Relaxed structures: Fm-3m Cu(111) on R-3c CaCO3(0001)

8 cells of Cu(111) on 2 of CaCO3(0001), with [10-1] along [11-20]; the film is strained by −0.8% and −0.8% in the plane and +0.5% along its normal. The learned potential PET-MAD placed the film on the substrate, for up to three pairs of terminations. DFT then relaxed up to 6 Å on each side of the interface, with the rest of the substrate held and the rest of the film rigid, and the same atoms of each slab alone.

The interface (C14Ca14Cu48O42), relaxed in r2SCAN+rVV10:
118
Lattice="-2.5032 4.3357 0 -7.5096 -4.3357 0 0 0 44.8" pbc="T T F"
O -6.296 1.671 6.725
O -7.723 -0.042 6.838
C -7.487 1.228 6.821
O -5.986 -2.305 7.01
Ca -5.353 -0.203 7.781
Ca -7.192 -4.101 8.038
O -1.798 -0.315 8.983
C -2.506 -1.393 9.145
O -4.446 1.788 9.161
O -8.847 -1.484 9.311
O -3.778 -1.274 9.325
C -7.573 -1.455 9.506
O -6.941 -0.341 9.514
O -6.945 -2.558 9.67
Ca -2.572 1.363 10.639
Ca -4.93 -2.81 10.784
O -5.652 -1.118 12.146
O -8.722 0 12.146
C -5.006 0 12.146
O -3.716 0 12.146
C 0 0 12.146
O -5.652 1.118 12.146
O -0.645 1.118 12.146
O -3.149 3.218 12.146
Ca -7.51 -1.445 13.544
Ca -2.503 -1.445 13.544
O -6.297 -2.89 14.942
C -5.006 -2.89 14.942
O -4.361 -1.773 14.942
O -6.864 0.327 14.942
O -1.858 0.327 14.942
O -3.794 1.445 14.942
C -2.503 1.445 14.942
O -1.858 2.563 14.942
Ca -5.006 0 16.341
Ca 0 0 16.341
O -8.155 -2.563 17.739
C -7.51 -1.445 17.739
O -6.219 -1.445 17.739
C -2.503 -1.445 17.739
O -8.155 -0.327 17.739
O -3.149 -0.327 17.739
O -5.652 1.773 17.739
O -3.716 2.89 17.739
Ca -5.006 -2.89 19.138
Ca -2.503 1.445 19.138
O -6.942 -3.203 20.407
O -9.349 -1.09 20.474
O -4.296 -1.097 20.522
O -1.308 -0.064 20.479
O -6.239 0.005 20.535
C -0.026 -0.005 20.457
C -4.952 0.009 20.585
O -4.309 1.122 20.699
Ca -7.535 -1.48 21.839
Ca -2.467 -1.369 22.039
O -5.532 -1.672 23.066
O -8.202 0.443 23.061
O -1.234 1.247 23.138
C -4.987 -2.832 23.184
O -6.224 1.434 23.427
C -2.487 1.379 23.408
O -3.046 2.54 23.415
O -3.182 0.317 23.655
Ca -9.836 0.058 24.734
Ca -5.188 -0.145 24.772
O -6.471 -2.169 25.585
O -8.704 -2.048 25.65
C -7.557 -1.474 25.623
O -7.48 -0.185 25.636
Cu -7.51 0.019 27.85
Cu -1.338 2.115 27.85
Cu -6.237 -2.204 27.853
Cu -4.995 -0.007 27.921
Cu -2.542 -0.042 27.854
Cu -3.808 2.142 27.863
Cu -6.251 2.166 27.863
Cu -2.56 4.298 27.972
Cu -7.524 -1.463 29.859
Cu -5.022 -1.468 29.917
Cu -8.763 0.709 29.91
Cu -6.276 0.708 29.917
Cu -3.76 0.711 29.944
Cu -1.276 0.718 29.934
Cu -5.015 2.878 29.939
Cu -2.513 2.86 29.936
Cu -7.5 -2.894 31.971
Cu -8.752 -0.727 31.974
Cu -6.258 -0.732 31.973
Cu -3.755 -0.733 31.985
Cu -7.508 1.437 31.992
Cu -5.007 1.437 31.986
Cu -2.497 1.44 32.005
Cu -3.744 3.611 31.985
Cu -6.258 -2.177 34.049
Cu -7.509 -0.009 34.049
Cu -5.006 -0.009 34.049
Cu -2.503 -0.009 34.049
Cu -6.258 2.159 34.049
Cu -3.754 2.158 34.049
Cu -1.251 2.158 34.049
Cu -2.503 4.326 34.049
Cu -7.513 -1.46 36.092
Cu -5.01 -1.46 36.092
Cu -8.765 0.708 36.092
Cu -6.262 0.708 36.092
Cu -3.759 0.708 36.092
Cu -1.255 0.708 36.092
Cu -5.01 2.876 36.092
Cu -2.507 2.876 36.092
Cu -7.512 -2.904 38.133
Cu -8.764 -0.736 38.133
Cu -6.261 -0.736 38.133
Cu -3.757 -0.736 38.133
Cu -7.512 1.432 38.133
Cu -5.009 1.432 38.133
Cu -2.506 1.432 38.133
Cu -3.757 3.6 38.133

The strained slab of Fm-3m Cu(111) alone (Cu48), relaxed in r2SCAN+rVV10:
48
Lattice="-2.5032 4.3357 0 -7.5096 -4.3357 0 0 0 24" pbc="T T F"
Cu -6.276 -2.193 6.862
Cu -7.528 -0.025 6.862
Cu -5.025 -0.025 6.862
Cu -2.521 -0.025 6.862
Cu -6.276 2.143 6.862
Cu -3.773 2.143 6.862
Cu -1.27 2.143 6.862
Cu -2.522 4.311 6.862
Cu -7.521 -1.466 8.904
Cu -5.018 -1.466 8.904
Cu -8.773 0.702 8.905
Cu -6.269 0.702 8.905
Cu -3.766 0.702 8.905
Cu -1.263 0.703 8.905
Cu -5.018 2.87 8.904
Cu -2.515 2.87 8.905
Cu -7.512 -2.904 10.962
Cu -8.763 -0.736 10.962
Cu -6.26 -0.736 10.962
Cu -3.757 -0.736 10.962
Cu -7.512 1.432 10.962
Cu -5.009 1.432 10.962
Cu -2.505 1.432 10.962
Cu -3.757 3.6 10.962
Cu -6.264 -2.182 13.021
Cu -7.516 -0.014 13.021
Cu -5.013 -0.014 13.021
Cu -2.509 -0.014 13.021
Cu -6.264 2.153 13.021
Cu -3.761 2.153 13.021
Cu -1.258 2.154 13.021
Cu -2.509 4.321 13.021
Cu -7.52 -1.465 15.064
Cu -5.017 -1.465 15.064
Cu -8.772 0.703 15.064
Cu -6.268 0.703 15.064
Cu -3.765 0.703 15.064
Cu -1.262 0.703 15.064
Cu -5.017 2.871 15.064
Cu -2.514 2.871 15.064
Cu -7.519 -2.909 17.105
Cu -8.771 -0.741 17.105
Cu -6.267 -0.741 17.105
Cu -3.764 -0.741 17.105
Cu -7.519 1.427 17.105
Cu -5.016 1.427 17.105
Cu -2.512 1.427 17.105
Cu -3.764 3.595 17.105

The interface (C14Ca14Cu48O42), relaxed in r2SCAN+rVV10:
118
Lattice="-2.5032 4.3357 0 -7.5096 -4.3357 0 0 0 44.8" pbc="T T F"
Ca -2.512 -1.34 7.19
O -5.981 0.97 7.228
O -4.885 -1.711 7.549
O -1.287 1.026 7.704
C -7.143 1.368 7.674
O -3.463 0.592 7.818
C -2.485 1.446 7.783
O -2.8 2.697 7.766
O -7.886 0.553 8.286
Ca -5.26 -0.138 9.148
Ca -9.863 0.068 9.22
O -3.79 -1.524 10.431
O -4.357 1.72 10.502
C -5.002 2.836 10.502
O -1.869 -0.382 10.554
O -6.903 -2.595 10.727
O -8.803 -1.453 10.654
C -7.525 -1.472 10.738
O -6.85 -0.388 10.825
Ca -5.006 -2.89 12.013
Ca -2.503 1.445 12.013
O -5.652 -1.118 13.411
O -8.722 0 13.411
C -5.006 0 13.411
O -3.716 0 13.411
C 0 0 13.411
O -5.652 1.118 13.411
O -0.645 1.118 13.411
O -3.149 3.218 13.411
Ca -7.51 -1.445 14.81
Ca -2.503 -1.445 14.81
O -6.297 -2.89 16.208
C -5.006 -2.89 16.208
O -4.361 -1.773 16.208
O -6.864 0.327 16.208
O -1.858 0.327 16.208
O -3.794 1.445 16.208
C -2.503 1.445 16.208
O -1.858 2.563 16.208
Ca -5.006 0 17.607
Ca 0 0 17.607
O -8.155 -2.563 19.005
C -7.51 -1.445 19.005
O -6.219 -1.445 19.005
C -2.503 -1.445 19.005
O -8.155 -0.327 19.005
O -3.149 -0.327 19.005
O -5.652 1.773 19.005
O -3.716 2.89 19.005
Ca -2.614 1.418 20.384
Ca -7.391 1.454 20.476
O -4.656 1.183 21.6
C -5.063 -0.036 21.727
O -6.628 -3.452 21.822
O -4.21 -1 21.765
O -6.326 -0.274 21.798
C -0.054 0.036 21.902
O -1.275 0.446 21.967
O -2.334 3.106 22.01
Ca -7.799 -1.742 23.135
Ca -4.748 2.977 23.195
O -3.236 0.531 24.112
O -6.002 -2.242 24.385
C -7.481 1.344 24.417
O -7.55 0.079 24.47
O -6.308 1.904 24.47
C -2.707 1.546 24.742
O -1.457 1.641 24.895
Ca -5.221 -0.171 25
O -3.533 2.444 25.178
Cu -8.717 -2.128 27.403
Cu -3.753 2.237 27.378
Cu -7.475 -4.28 27.51
Cu -6.222 -2.105 27.55
Cu -7.469 0.05 27.546
Cu -3.743 -2.109 27.557
Cu -2.516 0.044 27.559
Cu -4.983 0.054 27.706
Cu -7.525 -2.847 29.535
Cu -8.762 -0.691 29.532
Cu -1.242 -0.682 29.533
Cu -2.508 1.511 29.507
Cu -5.003 -2.848 29.595
Cu -6.268 -0.686 29.635
Cu -3.733 -0.68 29.643
Cu -4.984 1.524 29.608
Cu -6.289 -3.584 31.618
Cu -7.542 -1.418 31.638
Cu -6.275 0.761 31.649
Cu -3.764 0.766 31.644
Cu -1.277 0.759 31.606
Cu -2.521 2.927 31.618
Cu -5.025 -1.412 31.658
Cu -2.507 -1.401 31.662
Cu -7.525 -4.297 33.702
Cu -8.776 -2.129 33.702
Cu -6.273 -2.129 33.702
Cu -3.77 -2.129 33.702
Cu -7.525 0.039 33.702
Cu -5.022 0.038 33.702
Cu -2.518 0.038 33.702
Cu -3.77 2.206 33.702
Cu -7.518 -2.851 35.745
Cu -5.015 -2.851 35.745
Cu -8.77 -0.683 35.745
Cu -6.266 -0.683 35.745
Cu -3.763 -0.683 35.745
Cu -1.26 -0.683 35.745
Cu -5.015 1.485 35.745
Cu -2.511 1.485 35.745
Cu -6.268 -3.574 37.786
Cu -7.52 -1.406 37.786
Cu -5.017 -1.406 37.786
Cu -2.514 -1.406 37.786
Cu -6.268 0.762 37.786
Cu -3.765 0.762 37.786
Cu -1.262 0.762 37.786
Cu -2.514 2.93 37.786
